Relaxed crystal structures

ErTl (Pm-3m), relaxed in r2SCAN:
{"group": "Pm-3m", "cell": {"a": 3.737}, "sites": [["Er", "1a", 0, 0, 0], ["Tl", "1b", 0.5, 0.5, 0.5]]}

ErGa3 (Pm-3m), relaxed in r2SCAN:
{"group": "Pm-3m", "cell": {"a": 4.203}, "sites": [["Er", "1a", 0, 0, 0], ["Ga", "3c", 0, 0.5, 0.5]]}

Er3Tl (Pm-3m), relaxed in r2SCAN:
{"group": "Pm-3m", "cell": {"a": 4.781}, "sites": [["Tl", "1a", 0, 0, 0], ["Er", "3c", 0, 0.5, 0.5]]}

Er3Sc (Pm-3m), relaxed in r2SCAN:
{"group": "Pm-3m", "cell": {"a": 4.884}, "sites": [["Sc", "1a", 0, 0, 0], ["Er", "3c", 0, 0.5, 0.5]]}

Er7Tl (Fm-3m), relaxed in r2SCAN:
{"group": "Fm-3m", "cell": {"a": 9.803}, "sites": [["Tl", "4a", 0, 0, 0], ["Er", "4b", 0.5, 0.5, 0.5], ["Er", "24d", 0, 0.25, 0.25]]}

Sm3Er3Tl2 (Im-3m), relaxed in r2SCAN:
{"group": "Im-3m", "cell": {"a": 9.716}, "sites": [["Tl", "8c", 0.25, 0.25, 0.25], ["Er", "12e", 0.2463, 0, 0], ["Sm", "12d", 0.25, 0, 0.5]]}

Er2Th3Mg3 (Im-3m), relaxed in r2SCAN:
{"group": "Im-3m", "cell": {"a": 9.805}, "sites": [["Er", "8c", 0.25, 0.25, 0.25], ["Th", "12e", 0.2507, 0, 0], ["Mg", "12d", 0.25, 0, 0.5]]}

Er3Th (Pm-3m), relaxed in r2SCAN:
{"group": "Pm-3m", "cell": {"a": 4.99}, "sites": [["Th", "1a", 0, 0, 0], ["Er", "3c", 0, 0.5, 0.5]]}

Er2MgZr (Fm-3m), relaxed in r2SCAN:
{"group": "Fm-3m", "cell": {"a": 7.532}, "sites": [["Mg", "4a", 0, 0, 0], ["Zr", "4b", 0.5, 0.5, 0.5], ["Er", "8c", 0.25, 0.25, 0.25]]}

Er6MgPb (Fm-3m), relaxed in r2SCAN:
{"group": "Fm-3m", "cell": {"a": 9.655}, "sites": [["Pb", "4a", 0, 0, 0], ["Mg", "4b", 0.5, 0.5, 0.5], ["Er", "24d", 0, 0.25, 0.25]]}

Er3TlB (Pm-3m), relaxed in r2SCAN:
{"group": "Pm-3m", "cell": {"a": 4.958}, "sites": [["Tl", "1a", 0, 0, 0], ["B", "1b", 0.5, 0.5, 0.5], ["Er", "3c", 0, 0.5, 0.5]]}
